Relaxed structures from a DFT study of C on N's site in BN (F-43m)

They can include metastable forms and reference structures, such as a clean host or a free molecule. Learned potentials proposed many of the starting structures, and made any amorphous part.

A periodic cell (B128CN127, charge +1), relaxed in r2SCAN:
256
Lattice="-7.2192 7.2192 7.2192 7.2192 -7.2192 7.2192 7.2192 7.2192 -7.2192" pbc="T T T"
B 7.217 5.415 -5.414
B 5.412 7.219 -5.414
N 8.12 4.511 -4.511
N 6.314 6.316 -4.511
B 5.412 5.415 -3.613
B 9.023 5.413 -3.609
B 7.215 7.217 -3.608
B 5.409 9.021 -3.608
N 4.512 2.708 -2.707
N 8.119 2.709 -2.706
N 2.707 4.514 -2.707
N 6.315 4.511 -2.707
N 9.925 4.511 -2.706
N 4.509 6.316 -2.707
N 8.118 6.315 -2.705
N 6.312 8.118 -2.704
N 4.509 9.925 -2.706
B 10.842 1.812 -1.797
B 5.42 3.603 -1.815
B 9.027 3.61 -1.805
B 3.605 5.418 -1.813
B 7.222 5.41 -1.808
B 5.409 7.22 -1.807
B 3.605 9.027 -1.807
N 0.905 0.905 -0.899
N 4.512 0.902 -0.901
N 8.119 0.904 -0.9
N 11.734 0.905 -0.899
N 2.707 2.711 -0.898
N 6.316 2.706 -0.903
N 9.925 2.708 -0.901
N 0.903 4.514 -0.901
N 4.511 4.512 -0.901
N 8.121 4.511 -0.901
N 2.704 6.319 -0.905
N 6.312 6.315 -0.898
N 4.508 8.119 -0.901
N 2.704 9.932 -0.908
B 0.002 0.001 0.005
B 3.608 -0.003 0.002
B 10.829 0.001 0.001
B 1.803 1.802 0.005
B 5.42 1.794 -0.006
B 9.027 1.804 0.001
B -0.002 3.612 0.003
B 3.627 3.586 -0.023
B 7.229 3.603 -0.006
B 1.794 5.427 -0.012
B 5.437 5.395 -0.023
B 3.595 7.229 -0.012
B 1.801 9.034 -0.012
B 5.411 9.024 0.003
B 3.607 10.83 0
N 0.902 -0.902 0.905
N 4.51 -0.903 0.904
N 8.12 -0.902 0.902
N 11.73 -0.902 0.902
N -0.902 0.903 0.905
N 2.707 0.902 0.905
N 6.315 0.902 0.902
N 9.925 0.903 0.902
N 0.903 2.708 0.905
N 4.511 2.709 0.903
N 8.121 2.708 0.902
N -0.904 4.512 0.903
N 2.699 4.528 0.919
N 6.314 4.512 0.903
N 0.885 6.322 0.885
N 4.494 6.323 0.919
N 8.121 6.316 0.905
N 2.701 8.137 0.885
N 6.315 8.119 0.905
N 0.898 9.929 0.899
N 2.705 11.731 0.903
B 3.723 5.299 1.69
B 3.607 -1.807 1.807
B 7.217 -1.805 1.806
B 10.826 -1.804 1.803
B 1.802 -0.003 1.808
B 5.412 -0.003 1.806
B 9.023 0 1.803
B -0.004 1.802 1.809
B 3.605 1.796 1.809
B 7.222 1.801 1.801
B 10.828 1.806 1.806
B -1.807 3.609 1.807
B 1.794 3.597 1.818
B 5.437 3.586 1.786
B 9.026 3.611 1.806
B -0.004 5.414 1.805
B 7.227 5.418 1.809
B 1.797 7.226 1.754
B 5.426 7.229 1.818
B -0.008 9.031 1.791
B 3.609 9.027 1.805
B 1.802 10.83 1.804
N 4.51 -2.708 2.709
N 8.121 -2.705 2.708
N 11.729 -2.707 2.707
N 2.705 -0.903 2.709
N 6.314 -0.902 2.707
N 9.924 -0.901 2.707
N 0.899 0.9 2.71
N 4.509 0.902 2.707
N 8.118 0.904 2.706
N 11.728 0.901 2.708
N -0.909 2.701 2.71
N 2.704 2.704 2.71
N 6.312 2.711 2.706
N 9.925 2.709 2.707
N -2.708 4.512 2.709
N 0.885 4.494 2.712
N 4.494 4.528 2.714
N 8.121 4.514 2.707
N -0.902 6.317 2.708
N 6.318 6.319 2.71
N -2.708 8.122 2.708
N 0.888 8.135 2.718
N 4.529 8.137 2.712
N -0.905 9.928 2.708
N 2.706 9.925 2.708
C 2.6 6.423 2.814
B 3.61 -3.609 3.611
B 7.221 -3.605 3.611
B 10.827 -3.608 3.607
B 5.412 -1.804 3.61
B 9.021 -1.802 3.607
B 3.606 -0.003 3.612
B 7.215 0.001 3.608
B 10.825 0.002 3.607
B 1.798 1.797 3.616
B 5.409 1.802 3.611
B 9.022 1.808 3.608
B -3.611 3.611 3.61
B -0.012 3.597 3.613
B 3.595 3.597 3.62
B 7.221 3.614 3.611
B -1.807 5.413 3.611
B 1.797 5.363 3.617
B 5.426 5.427 3.62
B -3.609 7.219 3.61
B -0.006 7.218 3.609
B 3.66 7.226 3.617
B -1.807 9.023 3.606
B 1.805 9.028 3.609
B -0.001 10.829 3.606
N 4.515 -4.509 4.515
N 8.124 -4.509 4.515
N 6.317 -2.705 4.513
N 4.508 -0.902 4.511
N 8.119 -0.9 4.51
N 2.704 0.9 4.514
N 6.312 0.905 4.509
N 9.923 0.904 4.51
N 0.897 2.7 4.517
N 4.508 2.708 4.51
N 8.118 2.71 4.509
N -0.906 4.508 4.515
N 2.701 4.494 4.528
N 6.315 4.514 4.51
N -2.708 6.317 4.513
N 0.888 6.327 4.526
N 4.529 6.322 4.528
N -4.511 8.124 4.515
N -0.906 8.123 4.514
N 2.696 8.135 4.526
B 7.223 -5.411 5.419
B 5.417 -3.606 5.417
B 9.022 -3.606 5.412
B 3.609 -1.804 5.416
B 7.215 -1.801 5.412
B 1.802 -0.002 5.418
B 5.409 0.001 5.412
B 9.017 0.006 5.407
B -0.005 1.8 5.419
B 3.605 1.802 5.418
B 7.214 1.809 5.41
B -1.81 3.606 5.417
B 1.801 3.597 5.425
B 5.411 3.612 5.415
B 9.022 3.614 5.412
B -3.611 5.414 5.416
B -0.008 5.4 5.422
B 3.609 5.414 5.418
B 7.221 5.418 5.418
B -5.413 7.22 5.418
B -1.807 7.215 5.414
B 1.805 7.218 5.419
B 5.426 7.222 5.425
B -3.607 9.02 5.411
B 0.002 9.021 5.411
N 6.319 -4.509 6.32
N 4.511 -2.706 6.318
N 2.705 -0.903 6.319
N 6.31 -0.9 6.311
N 0.899 0.899 6.321
N 4.509 0.903 6.316
N 8.116 0.907 6.31
N -0.906 2.704 6.32
N 2.704 2.701 6.323
N 6.313 2.71 6.314
N -2.709 4.512 6.318
N 0.898 4.508 6.32
N 4.51 4.512 6.318
N 8.12 4.514 6.316
N -4.512 6.317 6.319
N -0.905 6.317 6.318
N 2.706 6.317 6.316
N 6.321 6.319 6.323
B 5.417 -5.412 7.223
B 3.613 -3.607 7.222
B 1.807 -1.804 7.221
B 5.412 -1.803 7.219
B 0.001 0 7.224
B 3.608 0 7.221
B 7.208 0.003 7.207
B 1.803 1.802 7.224
B 5.409 1.807 7.216
B -0.004 3.606 7.223
B 3.607 3.609 7.221
B 7.215 3.613 7.216
B -5.416 5.415 7.221
B -1.809 5.41 7.222
B 1.802 5.413 7.221
B 5.414 5.416 7.221
B -0.001 7.215 7.22
N 4.511 -4.511 8.123
N 2.706 -2.707 8.123
N 4.511 -0.902 8.123
N 2.706 0.901 8.124
N 6.313 0.905 8.118
N -2.709 2.708 8.123
N 0.901 2.706 8.124
N 4.51 2.708 8.122
N -0.905 4.512 8.123
N 2.705 4.512 8.122
N 6.315 4.513 8.122
B 3.611 -1.804 9.026
B 1.807 0.002 9.027
B 5.412 0.001 9.023
B 0.002 1.808 9.028
B 3.608 1.806 9.024
B -1.805 3.611 9.026
B 1.803 3.611 9.025
B 5.411 3.612 9.02
N 2.707 -0.901 9.928
N 0.903 0.904 9.929
N -0.898 2.713 9.929
N 2.707 2.709 9.927
B 1.807 -1.802 10.831
B 0.006 0.006 10.835
B -1.793 1.815 10.832
B 1.806 1.808 10.83
N 2.706 -2.705 11.731
N 0.903 -0.9 11.733
N -0.897 0.907 11.736

A periodic cell (B128CN127, net moment 1 μB), relaxed in r2SCAN:
256
Lattice="-7.2192 7.2192 7.2192 7.2192 -7.2192 7.2192 7.2192 7.2192 -7.2192" pbc="T T T"
N 6.316 8.121 -6.316
B 7.218 5.414 -5.413
N 4.51 4.513 -4.511
N 8.12 4.511 -4.511
N 6.315 6.316 -4.511
B 7.218 3.609 -3.61
B 10.828 3.608 -3.609
B 5.412 5.415 -3.61
B 9.023 5.413 -3.609
B 7.217 7.218 -3.609
B 5.411 9.022 -3.61
N 4.51 2.708 -2.706
N 8.119 2.709 -2.705
N 2.706 4.513 -2.707
N 6.315 4.512 -2.706
N 9.925 4.511 -2.707
N 4.51 6.317 -2.707
N 8.12 6.316 -2.706
N 6.314 8.12 -2.706
N 4.51 9.926 -2.708
B 10.831 1.807 -1.802
B 5.415 3.608 -1.807
B 9.024 3.609 -1.804
B 3.606 5.417 -1.806
B 7.219 5.413 -1.805
B 5.412 7.22 -1.805
B 3.608 9.026 -1.806
N 0.903 0.903 -0.901
N 4.51 0.903 -0.901
N 8.119 0.904 -0.9
N 11.732 0.903 -0.9
N 2.706 2.708 -0.901
N 6.315 2.708 -0.901
N 9.925 2.71 -0.9
N 4.51 4.513 -0.9
N 8.12 4.512 -0.901
N 2.705 6.318 -0.904
N 6.315 6.317 -0.901
N 4.511 8.122 -0.904
N 2.706 9.932 -0.908
N 0.902 11.732 -0.902
B 0.001 -0.001 0.003
B 3.608 -0.001 0.001
B 7.218 -0.001 0
B 10.828 0 -0.001
B 1.803 1.804 0.002
B 5.415 1.802 -0.001
B 9.024 1.805 0
B 3.612 3.602 -0.007
B 7.221 3.608 -0.001
B 1.796 5.42 -0.004
B 5.421 5.41 -0.007
B 3.603 7.226 -0.004
B 1.805 9.03 -0.007
B -0.001 10.829 0
N 0.903 -0.903 0.905
N 4.51 -0.902 0.904
N 8.12 -0.902 0.902
N 11.73 -0.903 0.903
N 2.706 0.902 0.904
N 6.315 0.903 0.903
N 9.925 0.903 0.902
N 0.901 2.705 0.902
N 4.51 2.709 0.904
N 8.12 2.708 0.903
N 11.729 2.707 0.903
N 2.701 4.515 0.906
N 6.314 4.513 0.904
N 0.886 6.319 0.884
N 4.508 6.322 0.906
N 2.704 8.137 0.884
N 0.9 9.929 0.901
N -0.903 11.731 0.904
B 3.608 -1.806 1.806
B 7.218 -1.804 1.805
B 10.827 -1.804 1.804
B 1.803 -0.001 1.807
B 5.412 -0.001 1.806
B 9.023 0 1.804
B 12.632 -0.001 1.805
B -0.003 1.803 1.806
B 3.606 1.803 1.808
B 7.219 1.804 1.804
B 10.827 1.805 1.805
B 1.796 3.605 1.811
B 5.421 3.602 1.801
B 9.024 3.611 1.806
B 0 5.413 1.804
B 3.65 5.373 1.764
B 7.22 5.417 1.808
B -1.804 7.219 1.805
B 1.803 7.22 1.774
B 5.417 7.226 1.811
B -0.003 9.026 1.802
B 3.61 9.023 1.804
B 1.804 10.827 1.805
N 4.511 -2.707 2.707
N 8.122 -2.705 2.707
N 2.705 -0.903 2.708
N 6.315 -0.902 2.707
N 9.925 -0.902 2.707
N 0.9 0.901 2.708
N 4.51 0.902 2.708
N 8.12 0.903 2.707
N 11.728 0.901 2.707
N -0.909 2.701 2.708
N 2.705 2.705 2.709
N 6.315 2.708 2.708
N 9.925 2.708 2.707
N -2.708 4.512 2.707
N 0.886 4.493 2.71
N 4.508 4.515 2.713
N 8.121 4.513 2.708
N -0.903 6.316 2.707
N 6.317 6.318 2.709
N -2.708 8.122 2.708
N 0.89 8.133 2.71
N 4.529 8.137 2.71
N -0.906 9.929 2.708
N 2.707 9.925 2.707
C 2.662 6.361 2.752
B 7.22 -3.607 3.609
B 10.827 -3.609 3.609
B 5.412 -1.805 3.609
B 9.022 -1.803 3.609
B 3.607 -0.001 3.611
B 7.217 0 3.609
B 10.826 0 3.609
B 1.801 1.803 3.613
B 5.412 1.804 3.611
B 9.023 1.806 3.609
B -3.61 3.61 3.609
B -0.007 3.602 3.609
B 3.603 3.605 3.617
B 7.219 3.611 3.611
B -1.804 5.414 3.61
B 1.803 5.383 3.611
B 5.417 5.42 3.617
B -3.609 7.219 3.61
B 0.002 7.218 3.609
B 3.64 7.22 3.611
B -1.806 9.024 3.609
B 1.805 9.021 3.609
N 4.513 -4.51 4.514
N 8.122 -4.511 4.513
N 6.316 -2.706 4.512
N 4.509 -0.903 4.511
N 8.12 -0.902 4.511
N 2.705 0.901 4.513
N 6.314 0.903 4.511
N 9.924 0.903 4.511
N 0.899 2.702 4.515
N 4.511 2.705 4.513
N 8.12 2.708 4.511
N -0.906 4.51 4.514
N 2.704 4.493 4.528
N 6.318 4.511 4.513
N -2.708 6.317 4.513
N 0.89 6.319 4.524
N 4.529 6.319 4.528
N -4.512 8.122 4.513
N -0.905 8.123 4.514
N 2.704 8.133 4.524
B 7.22 -5.414 5.416
B 5.414 -3.609 5.415
B 9.022 -3.608 5.414
B 3.608 -1.806 5.415
B 7.216 -1.804 5.413
B 1.803 -0.001 5.416
B 5.411 -0.001 5.413
B 9.02 0.002 5.413
B -0.002 1.803 5.416
B 3.608 1.803 5.417
B 7.217 1.806 5.413
B -1.807 3.609 5.415
B 1.805 3.602 5.421
B 5.413 3.61 5.416
B 9.024 3.612 5.413
B -3.61 5.415 5.415
B -0.003 5.411 5.417
B 3.61 5.413 5.414
B 7.22 5.415 5.417
B -5.415 7.219 5.416
B -1.806 7.218 5.415
B 1.805 7.218 5.412
B 5.421 7.218 5.421
B -3.61 9.023 5.414
B 0 9.023 5.414
N 6.316 -4.512 6.317
N 4.51 -2.707 6.317
N 8.12 -2.708 6.315
N 2.706 -0.903 6.318
N 6.31 -0.902 6.311
N 0.901 0.901 6.319
N 4.51 0.901 6.317
N 8.118 0.905 6.312
N -0.904 2.707 6.317
N 2.706 2.701 6.323
N 6.315 2.707 6.317
N -2.708 4.513 6.317
N 0.9 4.51 6.319
N 4.512 4.51 6.32
N -4.513 6.317 6.318
N -0.906 6.317 6.32
N 2.707 6.316 6.316
N 6.321 6.317 6.323
B 5.414 -5.415 7.22
B 3.609 -3.609 7.221
B 7.217 -3.61 7.22
B 1.804 -1.804 7.221
B 5.412 -1.805 7.218
B 0 0.001 7.221
B 3.609 -0.001 7.22
B 7.212 -0.001 7.212
B -1.806 1.806 7.22
B 1.804 1.803 7.222
B 5.413 1.805 7.219
B -3.61 3.61 7.218
B -0.001 3.609 7.22
B 3.609 3.608 7.221
B -5.415 5.414 7.22
B -1.807 5.414 7.221
B 1.804 5.414 7.218
B 5.414 5.414 7.221
N 2.706 -2.706 8.123
N 6.313 -2.709 8.121
N 0.901 -0.902 8.123
N 4.511 -0.903 8.122
N -0.902 0.903 8.122
N 2.706 0.901 8.124
N 6.313 0.903 8.12
N -2.707 2.709 8.121
N 0.902 2.707 8.123
N 4.511 2.707 8.123
N -4.513 4.512 8.122
N -0.903 4.513 8.122
N 2.706 4.512 8.122
B 5.412 -3.611 9.024
B 3.61 -1.804 9.025
B 1.805 0 9.026
B 0.001 1.807 9.025
B 3.609 1.805 9.025
B -1.805 3.61 9.024
B 1.804 3.61 9.024
B 5.412 3.61 9.024
N 2.707 -0.902 9.927
N 0.903 0.903 9.928
N -0.898 2.713 9.927
N 2.707 2.708 9.927
B 1.805 -1.803 10.83
B 0.001 0.002 10.832
B -1.799 1.811 10.828
B 1.804 1.806 10.83
N 2.706 -2.705 11.73
N 0.903 -0.902 11.733
N -0.899 0.905 11.734

A periodic cell (B128CN127, charge -1), relaxed in r2SCAN:
256
Lattice="-7.2192 7.2192 7.2192 7.2192 -7.2192 7.2192 7.2192 7.2192 -7.2192" pbc="T T T"
B 7.219 5.413 -5.413
N 4.509 4.513 -4.511
N 8.12 4.512 -4.51
N 6.316 6.317 -4.512
B 3.607 3.61 -3.608
B 7.217 3.61 -3.607
B 5.412 5.415 -3.608
B 9.023 5.414 -3.609
B 3.608 7.219 -3.608
N 4.509 2.708 -2.706
N 8.117 2.712 -2.703
N 6.315 4.514 -2.706
N 9.924 4.512 -2.707
N 4.511 6.318 -2.707
N 2.707 8.122 -2.707
B 3.606 1.805 -1.804
B 7.216 1.807 -1.802
B 10.821 1.804 -1.805
B 5.41 3.612 -1.802
B 9.02 3.61 -1.803
B 3.607 5.416 -1.8
B 7.218 5.417 -1.804
B 1.805 7.218 -1.8
B 5.414 7.222 -1.804
B 3.611 9.025 -1.804
B 1.806 10.829 -1.804
N 4.509 0.903 -0.901
N 8.117 0.906 -0.897
N 11.73 0.902 -0.9
N 2.704 2.702 -0.907
N 6.313 2.71 -0.9
N 9.923 2.712 -0.897
N 4.51 4.512 -0.904
N 8.12 4.514 -0.901
N 2.706 6.317 -0.902
N 6.321 6.319 -0.907
N 4.514 8.125 -0.906
N 2.708 9.931 -0.907
N 0.903 11.73 -0.901
B 3.607 0.001 0.001
B 7.217 0.002 0.001
B 1.801 1.805 -0.001
B 5.411 1.808 0.003
B 9.02 1.806 0.001
B 12.63 1.802 -0.002
B 3.602 3.61 0.001
B 7.215 3.612 0.003
B 10.825 3.61 0.001
B 1.802 5.413 0.007
B 5.412 5.421 0.001
B 9.021 5.415 0.001
B 0 7.212 0.001
B 3.61 7.221 0.007
B 1.81 9.023 0.001
B 0.002 10.826 0.003
B 1.805 12.632 0.001
B -0.001 14.436 0.001
N 0.903 -0.903 0.904
N 4.509 -0.902 0.904
N 8.12 -0.901 0.903
N 11.73 -0.903 0.903
N 2.705 0.902 0.903
N 6.315 0.903 0.905
N 9.924 0.902 0.903
N 13.534 0.9 0.902
N 0.898 2.703 0.899
N 4.51 2.706 0.903
N 8.12 2.708 0.905
N 11.728 2.706 0.902
N 2.705 4.497 0.888
N 6.317 4.512 0.903
N 0.886 6.315 0.888
N 4.526 6.318 0.888
N 2.707 8.137 0.888
N 0.902 9.928 0.903
N -0.903 11.73 0.905
B 3.608 -1.805 1.805
B 7.219 -1.804 1.804
B 10.828 -1.805 1.805
B 1.804 0.001 1.805
B 5.412 0.001 1.806
B 9.023 0 1.805
B 12.632 -0.001 1.804
B -0.002 1.805 1.803
B 3.607 1.809 1.807
B 7.218 1.805 1.808
B 10.827 1.804 1.804
B 1.802 3.617 1.804
B 5.412 3.61 1.812
B 9.021 3.61 1.806
B 0.006 5.413 1.804
B 3.601 5.422 1.813
B 7.214 5.416 1.807
B -1.802 7.218 1.807
B 1.811 7.212 1.813
B 5.406 7.221 1.804
B 0 9.023 1.812
B 3.61 9.017 1.804
B -1.806 10.829 1.808
B 1.805 10.825 1.807
N 4.511 -2.707 2.707
N 8.122 -2.706 2.707
N 2.706 -0.902 2.708
N 6.316 -0.902 2.708
N 9.925 -0.902 2.708
N 0.901 0.902 2.707
N 4.511 0.902 2.709
N 8.122 0.901 2.708
N 11.729 0.901 2.707
N -0.909 2.702 2.706
N 2.706 2.707 2.708
N 6.321 2.702 2.71
N 9.925 2.707 2.708
N 0.886 4.497 2.706
N 4.526 4.497 2.709
N 8.121 4.512 2.709
N -0.904 6.317 2.708
C 2.706 6.317 2.708
N 6.316 6.317 2.708
N -2.709 8.122 2.709
N 0.886 8.137 2.709
N 4.526 8.137 2.706
N -0.909 9.931 2.71
N 2.706 9.926 2.708
B 5.412 -1.806 3.609
B 9.023 -1.805 3.611
B 0 0.001 3.609
B 3.608 0.001 3.61
B 7.219 -0.001 3.611
B -1.806 1.805 3.608
B 1.805 1.809 3.609
B 5.414 1.805 3.613
B 9.024 1.804 3.611
B -3.609 3.61 3.609
B 0 3.61 3.603
B 3.61 3.617 3.612
B 7.218 3.608 3.613
B -1.802 5.416 3.609
B 1.811 5.422 3.603
B 5.406 5.413 3.612
B 9.022 5.414 3.61
B -3.61 7.219 3.61
B 0.006 7.221 3.612
B 3.601 7.212 3.603
B 7.214 7.218 3.609
B -1.806 9.025 3.613
B 1.802 9.017 3.612
B 5.412 9.023 3.603
B 3.607 10.825 3.609
N 4.51 -4.51 4.512
N 6.315 -2.708 4.51
N 9.924 -2.707 4.512
N 0.903 -0.902 4.511
N 4.509 -0.903 4.511
N 8.12 -0.903 4.512
N -0.903 0.903 4.51
N 2.707 0.902 4.512
N 6.317 0.9 4.513
N -2.708 2.708 4.51
N 0.902 2.706 4.512
N 4.514 2.703 4.516
N 8.123 2.706 4.513
N -4.512 4.513 4.511
N -0.905 4.512 4.512
N 2.707 4.497 4.528
N 6.32 4.509 4.516
N -2.709 6.318 4.512
N 0.886 6.318 4.528
N 4.526 6.315 4.528
N 8.121 6.316 4.512
N -0.908 8.125 4.516
N 2.705 8.137 4.528
B 5.411 -3.612 5.412
B 9.02 -3.611 5.415
B 3.607 -1.806 5.414
B 7.217 -1.807 5.415
B 1.805 0.001 5.414
B 5.413 -0.002 5.415
B 0.002 1.808 5.412
B 3.611 1.805 5.416
B 7.221 1.802 5.418
B -1.803 3.612 5.412
B 1.81 3.61 5.414
B 5.415 3.608 5.417
B -3.609 5.415 5.414
B 0 5.421 5.414
B 3.61 5.413 5.408
B 7.218 5.412 5.416
B -1.806 7.222 5.416
B 1.802 7.221 5.408
B 5.412 7.212 5.414
N 6.313 -4.514 6.315
N 4.509 -2.708 6.316
N 8.117 -2.711 6.313
N 2.706 -0.902 6.317
N 6.311 -0.904 6.312
N 0.903 0.903 6.316
N 4.512 0.9 6.318
N 8.121 0.902 6.316
N -0.901 2.71 6.315
N 2.708 2.702 6.322
N 6.318 2.705 6.32
N -2.708 4.514 6.316
N 0.902 4.512 6.319
N 4.514 4.509 6.322
N -4.513 6.317 6.317
N -0.909 6.319 6.322
N 2.706 6.317 6.317
N 6.321 6.315 6.322
B 7.216 -3.611 7.218
B 5.413 -1.807 7.218
B -0.001 0.002 7.218
B 3.61 -0.001 7.22
B -1.804 1.807 7.218
B 1.806 1.805 7.22
B 5.416 1.802 7.222
B -3.608 3.61 7.218
B 0.002 3.612 7.217
B 3.611 3.608 7.22
B -1.806 5.417 7.22
B 1.805 5.416 7.215
B 5.414 5.412 7.22
B 3.607 7.218 7.215
N 2.705 -2.706 8.123
N 6.311 -2.711 8.119
N 0.901 -0.901 8.122
N 4.511 -0.903 8.122
N -0.899 0.906 8.119
N 2.707 0.901 8.123
N 6.314 0.902 8.122
N -2.705 2.712 8.119
N 0.903 2.708 8.121
N 4.512 2.706 8.124
N -4.512 4.512 8.122
N -0.903 4.514 8.121
N 2.707 4.512 8.122
B 5.413 -3.611 9.022
B 3.609 -1.805 9.025
B 1.803 0 9.025
B -0.001 1.806 9.022
B 3.61 1.804 9.026
B -1.805 3.61 9.022
B 1.805 3.61 9.023
N 4.511 -2.707 9.926
N 2.706 -0.902 9.927
N 0.901 0.902 9.926
N -0.899 2.712 9.925
N 2.706 2.707 9.927
B 1.802 1.804 10.828
B -0.001 3.61 10.827
N -0.902 0.902 11.731
N 2.705 0.901 11.73
N 0.901 2.706 11.729
B 1.802 -0.001 12.633
B -0.004 1.802 12.631
N 0.901 0.9 13.535
